Relaxed structures: amorphous Ga30Si13Ge7Te50

A learned potential made each cell by melting and quenching, and DFT then relaxed it at 0 K.

A cell of the glass, with its volume free (30 Ga, 7 Ge, 13 Si and 50 Te atoms), relaxed in r2SCAN+rVV10:
100
Lattice="14.5323 0 0 0 14.5323 0 0 0 14.5323" pbc="T T T"
Ga 2.161 3.078 0.065
Si 5.59 0.268 0.305
Ga 12.961 1.352 0.315
Si 11.737 13.855 0.268
Te 1.024 8.364 0.356
Te 7.962 1.113 0.729
Te 1.033 0.811 0.814
Si 10.105 10.715 0.824
Ga 0.741 10.948 1.087
Te 12.489 6.261 1.505
Ga 9.875 6.277 1.679
Ga 11.422 12.279 2.119
Te 9.071 8.83 2.22
Ga 6.468 9.559 2.21
Ga 4.754 13.401 2.193
Te 1.69 4.526 2.265
Te 3.105 11.341 2.451
Te 12.488 2.577 2.639
Te 6.204 4.583 2.84
Si 13.606 11.455 2.799
Te 7.107 12.189 2.85
Ge 0.717 2.185 3.242
Te 3.39 0.566 3.819
Ga 3.875 5.145 3.806
Ga 4.636 9.422 3.833
Te 10.28 13.916 3.813
Te 2.899 7.523 3.899
Te 12.913 9.256 3.927
Si 12.534 0.51 4.182
Te 10.019 5.7 4.278
Te 7.224 1.377 4.409
Ga 14.253 13.167 4.393
Ga 7.706 4.962 4.873
Si 7.087 11.832 5.418
Si 1.924 13.624 5.4
Ga 4.956 1.824 5.637
Te 13.617 3.937 5.857
Si 5.056 10.712 5.886
Te 9.122 10.483 5.98
Te 3.283 3.821 6.089
Ge 12.146 1.824 6.188
Si 7.332 14.09 6.202
Ga 13.745 9.712 6.328
Te 12.801 12.359 6.536
Te 1.734 9.562 6.55
Te 5.815 6.692 6.695
Ga 3.612 12.453 6.759
Te 7.678 3.612 7.148
Te 1.421 0.841 7.176
Ga 10.009 2.312 7.362
Si 5.71 9.123 7.464
Te 5.275 0.113 7.631
Ge 13.489 0.184 7.612
Te 9.465 14.237 7.574
Te 12.502 7.677 7.798
Ge 3.399 5.939 7.939
Ga 13.015 4.954 8.116
Ga 7.923 9.647 8.153
Ga 7.415 5.817 8.733
Ga 2.049 10.057 9.018
Te 9.18 7.644 9.222
Te 10.909 3.804 9.416
Te 4.263 8.591 9.508
Te 3.024 12.461 9.459
Te 11.6 10.885 9.597
Te 0.514 5.225 9.82
Te 7.424 11.645 9.924
Ga 13.734 7.482 10.12
Te 13.758 0.277 10.242
Te 3.223 2.482 10.233
Ge 4.164 4.921 10.207
Ga 4.932 10.944 10.631
Si 6.503 4.842 10.781
Te 7.436 2.525 10.905
Te 0.368 9.659 10.966
Ga 11.747 1.853 11.083
Ga 12.058 12.912 11.184
Te 9.856 14.488 11.229
Si 10.993 9.59 11.7
Ga 5.134 1.769 11.786
Ga 8.712 10.247 11.829
Te 11.772 7.115 11.881
Ga 3.211 6.252 12.149
Te 7.028 8.32 12.212
Ga 2.249 8.495 12.502
Te 5.274 13.822 12.547
Ga 6.978 5.752 12.998
Te 12.377 3.194 13.144
Te 1.078 4.945 13.071
Te 3.905 10.552 13.111
Si 12.824 12.342 13.399
Te 0.798 12.431 13.416
Ge 11.891 10.174 13.84
Ga 9.554 14.149 13.87
Te 8.239 11.783 13.956
Te 9.023 4.851 14.225
Ga 12.979 8.027 14.249
Te 4.77 2.71 14.38
Te 4.725 6.433 14.417
Ge 5.679 8.963 14.356

A cell of the glass, with its volume free (30 Ga, 7 Ge, 13 Si and 50 Te atoms), relaxed in r2SCAN+rVV10:
100
Lattice="14.5351 0 0 0 14.5351 0 0 0 14.5351" pbc="T T T"
Te 8.601 4.539 0.145
Ge 13.338 8.672 0.093
Ga 0.737 2.876 0.339
Te 6.353 10.667 0.264
Ga 2.882 8.415 0.654
Ga 8.562 11.992 0.753
Te 4.969 6.925 0.904
Ga 10.894 3.52 1.127
Ga 4.187 11.678 1.44
Ga 6.726 0.853 1.585
Te 12.518 5.464 1.653
Te 10.357 10.181 1.708
Ga 8.702 8.072 1.945
Te 8.977 14.231 1.964
Ga 3.23 0.931 2.249
Ga 6.374 8.742 2.156
Ga 14.191 9.642 2.245
Te 14.454 12.251 2.258
Si 0.261 2.988 2.803
Ga 8.251 4.47 2.845
Te 4.229 3.374 2.921
Te 5.048 13.739 2.851
Te 1.904 8.474 3.136
Si 6.667 2.659 3.185
Te 10.566 2.589 3.59
Ge 3.496 10.521 3.578
Te 1.179 5.199 3.675
Te 1.368 0.931 4.03
Te 8.824 6.593 4.096
Ga 10.719 10.587 4.306
Te 11.069 13.204 4.258
Si 13.008 2.848 4.405
Te 5.68 9.586 4.559
Te 13.14 9.423 4.741
Si 14.277 11.727 4.705
Ge 7.227 1.807 5.366
Ga 3.168 2.771 5.401
Te 2.18 11.87 5.587
Ga 8.968 14.502 5.56
Ga 14.091 4.606 5.742
Te 4.615 5.743 5.843
Ga 13.15 0.956 5.926
Si 12.948 13.116 6.012
Te 9.49 9.362 6.225
Te 4.944 0.965 6.487
Te 7.389 12.723 6.51
Te 12.165 5.994 6.718
Te 8.369 3.712 6.789
Ge 1.504 3.58 7.066
Te 1.383 7.898 7.192
Te 10.76 0.97 7.394
Si 6.4 5.045 7.517
Si 9.301 11.506 7.552
Te 0.496 1.221 7.841
Ga 2.348 10.31 7.785
Ga 11.379 12.795 7.825
Si 3.364 6.495 7.982
Te 4.95 10.394 8.221
Ga 13.49 7.23 8.501
Te 7.469 7.137 8.568
Si 2.906 4.392 8.922
Ga 5.482 1.584 9.13
Ga 4.93 7.898 9.125
Te 12.569 9.544 9.104
Ge 13.204 2.705 9.244
Si 5.217 3.93 9.187
Te 7.822 0.601 9.716
Te 8.308 10.689 9.745
Te 1.543 11.704 9.907
Ga 11.39 1.023 10.161
Te 12.211 13.011 10.302
Te 14.442 5.821 10.529
Te 3.42 0.861 10.661
Te 10.39 4.484 10.69
Ga 3.942 10.81 10.712
Ga 8.153 5.976 10.943
Ga 14.411 9.878 10.945
Ga 2.162 3.381 11.02
Ga 7.514 12.89 11.056
Te 14.496 1.849 11.455
Te 5.924 4.712 11.483
Ga 1.237 7.957 11.533
Ge 10.728 10.876 11.507
Te 3.961 8.263 11.571
Ge 9.679 1.988 11.772
Te 5.141 12.627 12.117
Ga 12.447 5.316 12.346
Te 8.509 8.094 12.437
Te 9.434 12.916 12.938
Te 13.251 10.85 13.143
Ga 3.953 1.684 13.181
Si 13.442 3.254 13.306
Te 2.864 4.131 13.544
Te 6.446 1.253 13.609
Te 11.632 1.61 14.015
Te 0.89 7.08 14.029
Si 11.795 6.815 14.172
Te 2.464 10.846 14.23
Te 2.004 0.426 14.528
Si 9.468 6.961 14.486

A cell of the glass, with its volume free (30 Ga, 7 Ge, 13 Si and 50 Te atoms), relaxed in r2SCAN+rVV10:
100
Lattice="14.5101 0 0 0 14.5101 0 0 0 14.5101" pbc="T T T"
Ge 9.118 12.653 0.008
Si 4.569 13.936 0.139
Te 6.483 6.312 0.297
Te 13.615 9.368 0.489
Te 12.324 2.629 0.564
Ga 5.519 11.712 0.622
Ga 12.324 7.01 0.935
Si 4.826 9.462 1.132
Ge 2.535 4.118 1.231
Si 8.898 8.902 1.253
Si 10.06 10.917 1.355
Te 8.409 0.251 1.694
Te 1.052 1.669 1.88
Te 5.214 3.297 1.945
Te 2.532 10.27 1.887
Te 13.104 13.389 1.93
Ga 5.511 0.656 1.99
Si 12.264 10.981 1.967
Ga 0.966 7.954 2.103
Te 13.952 5.545 2.411
Te 10.265 7.133 2.422
Ga 6.794 9.022 2.577
Te 6.615 11.579 3.19
Te 9.075 3.554 3.344
Te 3.396 6.562 3.355
Ga 9.251 11.592 3.492
Si 9.45 13.916 3.91
Ga 1.95 0.54 4.078
Ga 4.006 4.149 4.143
Si 12.559 10.694 4.311
Te 4.544 14.31 4.319
Ga 1.798 11.067 4.417
Ga 11.781 14.318 4.387
Te 14.505 9.073 4.577
Ga 12.784 5.367 4.81
Te 7.091 7.62 4.835
Te 12.815 2.175 4.908
Si 10.924 3.846 5.011
Si 0.953 13.196 5.266
Ga 8.071 2.312 5.415
Ga 4.517 7.717 5.392
Te 10.341 10.096 5.368
Te 2.1 2.855 5.515
Si 13.178 12.641 5.488
Te 4.008 10.312 5.607
Te 7.946 14.297 5.888
Te 5.836 3.605 6.075
Ga 4.177 1.479 6.407
Te 0.1 6.084 6.472
Te 9.661 3.475 7.227
Ge 7.586 5.3 7.409
Ga 2.119 13.132 7.426
Te 3.753 6.48 7.544
Te 6.749 9.498 7.536
Ga 12.551 12.349 7.813
Ga 2.785 10.858 7.901
Te 11.267 0.156 8.224
Te 4.149 14.48 8.422
Te 0.833 9.228 8.565
Ga 0.032 4.817 8.735
Te 10.792 8.257 8.69
Ga 4.782 8.294 9.022
Si 11.423 10.707 9.27
Te 0.143 13.161 9.306
Te 1.081 2.471 9.358
Si 7.082 4.014 9.439
Te 12.023 4.698 9.476
Te 4.946 10.863 9.547
Ga 13.285 1.051 9.586
Ga 8.473 9.227 9.561
Te 4.664 3.685 9.91
Te 9.171 11.725 9.856
Te 7.876 1.645 10.033
Ga 0.473 10.778 10.601
Te 1.21 6.239 10.706
Ge 12.942 7.323 10.732
Ge 12.029 2.57 11.07
Te 8.539 5.478 11.066
Si 7.554 7.838 11.337
Te 5.072 7.21 11.434
Te 12.57 10.347 11.563
Ga 0.997 3.846 11.735
Ga 9.785 1.903 11.83
Ga 5.539 2.644 12.175
Te 2.452 10.69 12.315
Te 5.755 0.053 12.503
Te 10.636 13.848 12.605
Te 0.365 14.269 12.771
Ge 13.238 3.717 12.881
Te 11.908 6.025 13.012
Ga 7.123 4.391 13.122
Te 7.3 11.243 13.208
Te 2.954 2.926 13.302
Ga 8 8.34 13.654
Ga 4.26 7.752 14.036
Ga 12.664 0.142 14.15
Te 9.143 3.001 14.091
Te 1.845 6.732 14.256
Ge 1.055 11.749 14.251
Ga 2.329 0.446 14.438

A cell of the glass, with its volume free (30 Ga, 7 Ge, 13 Si and 50 Te atoms), relaxed in r2SCAN+rVV10:
100
Lattice="14.5604 0 0 0 14.5604 0 0 0 14.5604" pbc="T T T"
Te 9.685 12.598 0.144
Ga 2.731 2.657 0.206
Te 7.82 5.19 0.674
Ga 6.515 1.762 0.828
Si 8.681 2.801 0.807
Te 1.011 4.562 0.816
Ga 10.138 6.158 0.922
Te 1.74 0.306 1.305
Te 12.104 0.648 1.671
Te 4.803 3.609 1.712
Te 12.013 4.576 1.771
Ga 2.28 7.853 1.905
Te 10.217 8.556 1.88
Ga 8.304 12.93 2.191
Te 13.083 10.98 2.313
Te 6.125 14.396 2.48
Ga 10.37 2.555 2.581
Te 2.912 10.309 2.835
Ga 14.359 0.897 3.021
Te 6.78 10.903 3.038
Si 1.386 4.276 3.268
Ga 8.291 8.785 3.574
Si 1.266 6.544 3.756
Ga 3.507 3.382 3.961
Ge 0.524 10.906 4
Te 6.315 7.085 4.209
Te 13.48 7.181 4.307
Te 9.922 13.396 4.376
Ga 12.27 12.149 4.484
Te 14.254 3.007 4.619
Ga 4.267 8.82 4.757
Te 0.035 13.504 4.846
Si 10.006 2.898 4.974
Te 3.406 0.992 5.2
Te 10.169 5.423 5.151
Te 7.409 2.486 5.328
Si 6.484 12.099 5.32
Ga 5.964 0.004 5.483
Ge 2.702 7.097 5.587
Ga 14.224 9.247 5.726
Te 9.498 9.125 5.949
Te 4.033 4.864 6.207
Si 4.865 10.651 6.155
Ga 8.716 11.733 6.171
Te 11.47 1.62 6.591
Ga 7.3 7.749 6.612
Te 12.486 10.859 6.772
Te 2.758 11.853 6.783
Ga 3.054 2.527 7.355
Te 1.494 8.335 7.583
Ga 7.303 3.372 7.803
Ga 10.404 5.477 7.776
Te 6.076 9.599 8.098
Ge 5.925 14.448 8.149
Te 9.987 12.984 8.218
Te 14.365 0.302 8.428
Te 0.001 4.404 8.5
Te 7.763 5.914 8.468
Ga 11.007 3.237 8.555
Te 11.961 7.438 8.719
Si 1.297 2.224 9.037
Te 5.17 2.314 8.97
Si 3.036 12.057 9.273
Ge 8.071 14.452 9.409
Ga 1.436 6.461 9.516
Te 8.818 2.411 9.784
Te 3.946 5.958 9.949
Si 4.994 13.091 9.916
Ga 1.046 13.185 10.032
Te 13.903 11.017 10.11
Te 9.062 9.253 10.17
Ge 12.697 3.835 10.331
Ga 5.003 8.32 10.259
Ga 9.909 11.763 10.577
Te 2.868 9.859 10.691
Si 12.376 6.183 10.857
Ge 1.894 2.047 11.446
Ga 6.311 11.714 11.387
Si 6.83 9.377 11.509
Si 12.042 11.825 11.7
Te 0.096 6.976 11.85
Te 8.345 13.422 11.953
Si 1.879 14.296 11.959
Ga 4.234 14.006 12.075
Ga 14.239 9.583 12.286
Te 14.117 3.234 12.502
Te 10.457 6.023 12.545
Ge 3.685 3.425 12.613
Ga 9.821 8.544 12.615
Te 12.645 13.994 12.712
Te 5.714 1.546 12.783
Te 9.928 2.26 13.215
Ga 3.317 10.257 13.337
Te 11.88 9.976 13.502
Ga 0.52 13.599 13.743
Te 5.084 12.093 13.825
Te 7.577 8.878 13.866
Te 3.387 7.714 14.143
Te 0.927 10.929 14.23
Ga 12.17 2.667 14.444

A cell of the glass, with its volume free (30 Ga, 7 Ge, 13 Si and 50 Te atoms), relaxed in r2SCAN+rVV10:
100
Lattice="14.6455 0 0 0 14.6455 0 0 0 14.6455" pbc="T T T"
Te 8.467 9.796 0.02
Si 4.388 4.772 0.133
Ga 1.279 14.421 0.069
Te 11.342 2.663 0.193
Ga 10.731 11.075 0.247
Te 7.356 2.096 0.535
Ge 8.563 5.907 0.524
Te 5.039 8.63 0.665
Ge 6.567 4.515 1.088
Te 0.844 8.736 1.068
Ga 1.649 11.266 1.4
Te 10.206 13.484 1.424
Te 2.964 1.054 1.74
Ge 10.199 4.413 1.666
Si 8.784 7.95 1.73
Ga 7.605 13.245 1.8
Te 14.298 13.206 1.805
Te 2.889 5.01 2.144
Ga 3.085 7.618 2.12
Te 12.218 10.215 2.236
Ga 4.521 13.662 2.246
Ga 10.871 8.058 2.933
Te 12.128 5.721 3.011
Te 3.561 11.52 3.2
Te 14.3 2.609 3.265
Ga 6.927 5.035 3.444
Te 7.546 11.071 3.442
Si 7.444 7.387 3.536
Ge 10.249 11.593 3.489
Te 6.564 0.23 3.678
Te 8.973 3.238 3.716
Ga 14.223 0.133 4.09
Te 2.984 8.45 4.588
Ga 5.528 7.927 4.886
Ga 10.332 5.147 4.978
Te 11.688 0.301 5.131
Si 8.888 7.074 5.347
Te 10.633 8.854 5.444
Ga 7.034 12.919 5.434
Ga 0.227 3.415 5.637
Ga 11.108 12.453 5.637
Te 5.585 5.18 5.769
Te 1.396 13.893 5.751
Ge 2.669 5.981 5.884
Te 14.43 6.024 6.212
Te 13.189 11.098 6.375
Te 2.561 2.881 6.692
Te 6.487 9.302 6.954
Ge 11.025 3.926 7.081
Te 4.884 13.341 7.065
Ga 7.383 6.68 7.165
Te 8.98 12.41 7.163
Si 14.292 13.132 7.371
Te 8.931 2.146 7.454
Te 2.055 10.245 7.541
Ga 12.646 0.172 7.656
Te 13.395 2.701 7.743
Ga 4.588 10.855 8.014
Te 3.381 6.831 8.452
Ga 0.775 6.196 8.678
Te 10.735 5.874 8.778
Ga 1.305 2.273 8.907
Ga 9.217 14.434 8.893
Te 5.43 2.891 9.052
Si 8.24 5.744 9.184
Ga 5.396 0.101 9.412
Si 7.887 3.447 9.392
Te 12.463 9.137 9.363
Si 2.732 9.098 9.69
Te 0.718 12.672 9.743
Te 11.523 14.297 9.923
Ge 14.149 7.412 10.349
Te 1.876 4.329 10.451
Ga 1.174 0.477 10.563
Te 4.673 10.417 10.585
Te 7.416 13.682 10.571
Te 8.716 9.503 10.786
Te 12.416 3.475 11.108
Te 3.658 0.088 11.327
Ga 8.154 6.967 11.279
Si 1.137 8.755 11.42
Te 5.489 6.523 11.543
Si 11.118 9.287 11.468
Ga 5.489 3.781 11.631
Te 8.053 2.626 11.804
Ga 13.27 5.775 11.944
Ga 0.208 10.993 11.934
Te 12.091 11.409 12.583
Ga 10.389 3.795 12.693
Te 14.6 1.211 12.91
Ga 1.529 3.374 12.885
Si 9.507 5.983 13.007
Si 3.926 3.005 13.3
Te 11.561 7.48 13.302
Ga 1.871 7.52 13.394
Te 2.148 12.137 13.565
Si 4.204 6.851 13.754
Te 0.234 5.414 14.034
Ga 4.99 1.244 14.537
Te 5.782 13.23 14.51

A cell of the glass, with its volume free (30 Ga, 7 Ge, 13 Si and 50 Te atoms), relaxed in r2SCAN+rVV10:
100
Lattice="14.5908 0 0 0 14.5908 0 0 0 14.5908" pbc="T T T"
Te 4.093 8.301 0.132
Ga 5.777 4.673 0.218
Te 8.243 7.771 0.243
Ga 0.08 11.002 0.196
Ge 8.964 12.745 0.197
Ga 12.008 5.481 0.259
Te 2.555 11.761 0.31
Te 12.2 14.046 0.314
Ga 5.95 14.367 0.458
Te 11.629 3.066 1.299
Te 8.327 0.504 1.583
Ga 11.407 9.501 1.703
Te 0.915 0.866 2.079
Ga 3.259 2.181 2.359
Te 11.615 7.001 2.414
Si 5.144 8.511 2.439
Ga 2.424 13.25 2.455
Ga 7.214 7.336 2.557
Te 9.705 11.515 2.649
Te 6.89 4.681 2.717
Te 13.526 10.792 2.661
Ga 12.053 12.968 2.694
Te 4.751 14.565 2.815
Te 5.598 10.972 3.033
Te 1.611 6.907 3.301
Si 3.96 7.317 4.063
Te 13.909 3.987 4.332
Te 12.266 0.378 4.448
Si 3.262 3.417 4.443
Ga 7.837 10.832 4.497
Te 1.724 11.849 4.522
Ga 0.288 1.443 4.573
Ga 5.017 5.129 4.617
Te 8.529 8.257 4.681
Si 1.588 4.968 4.928
Ga 4.091 11.18 5.216
Te 10.151 4.034 5.677
Te 2.559 1.529 5.963
Te 13.873 8.507 6.182
Te 4.034 8.738 6.199
Te 6.976 1.371 6.416
Ga 6.603 8.207 6.526
Te 10.851 11.138 6.498
Ga 12.568 4.538 6.629
Ga 11.81 13.533 6.608
Si 8.39 11.727 6.706
Te 4.889 12.89 6.988
Te 6.366 5.647 7.083
Te 2.185 5.77 7.212
Ga 9.111 2.333 7.426
Te 14.272 13.047 7.431
Ga 9.015 5.556 7.559
Si 12.718 6.728 7.68
Ga 7.945 13.937 7.716
Te 13.916 2.636 8.02
Ge 14.128 10.413 7.977
Te 10.408 7.67 8.195
Te 10.486 0.308 8.4
Te 7.554 9.93 8.402
Te 2.04 10.213 8.752
Ga 0.98 4.557 9.25
Ga 5.623 11.705 9.167
Te 4.711 3.166 9.545
Te 2.782 14.448 9.496
Te 9.067 3.922 9.648
Si 13.668 6.068 9.721
Ge 4.379 8.054 9.95
Ga 12.796 10.029 9.953
Ga 13.869 13.616 10.02
Si 13.753 1.429 10.33
Te 7.038 13.724 10.27
Ga 4.939 0.824 10.827
Si 1.427 1.626 10.935
Ga 6.691 4.273 10.901
Si 13.592 8.061 10.934
Te 11.819 12.227 10.958
Ge 2.507 3.784 11.109
Si 1.365 13.099 11.168
Te 4.701 10.463 11.327
Ge 2.067 10.834 11.327
Ga 12.438 4.748 11.365
Te 6.657 6.915 11.384
Te 2.828 6.967 11.777
Te 10.175 1.151 11.981
Si 12.389 2.408 11.961
Ga 0.989 8.751 12.088
Te 10.534 6.014 12.741
Ga 12.348 8.036 12.951
Te 1.42 0.136 13.092
Te 7.227 3.063 13.221
Ge 5.116 1.369 13.323
Te 14.325 5.01 13.525
Ga 12.754 11.833 13.479
Te 10.784 10.041 13.782
Si 6.078 6.898 13.923
Ge 13.707 2.344 14.108
Te 6.464 12.025 14.143
Ga 10.197 1.322 14.548
Te 3.521 3.235 14.509
Te 0.066 8.371 14.562
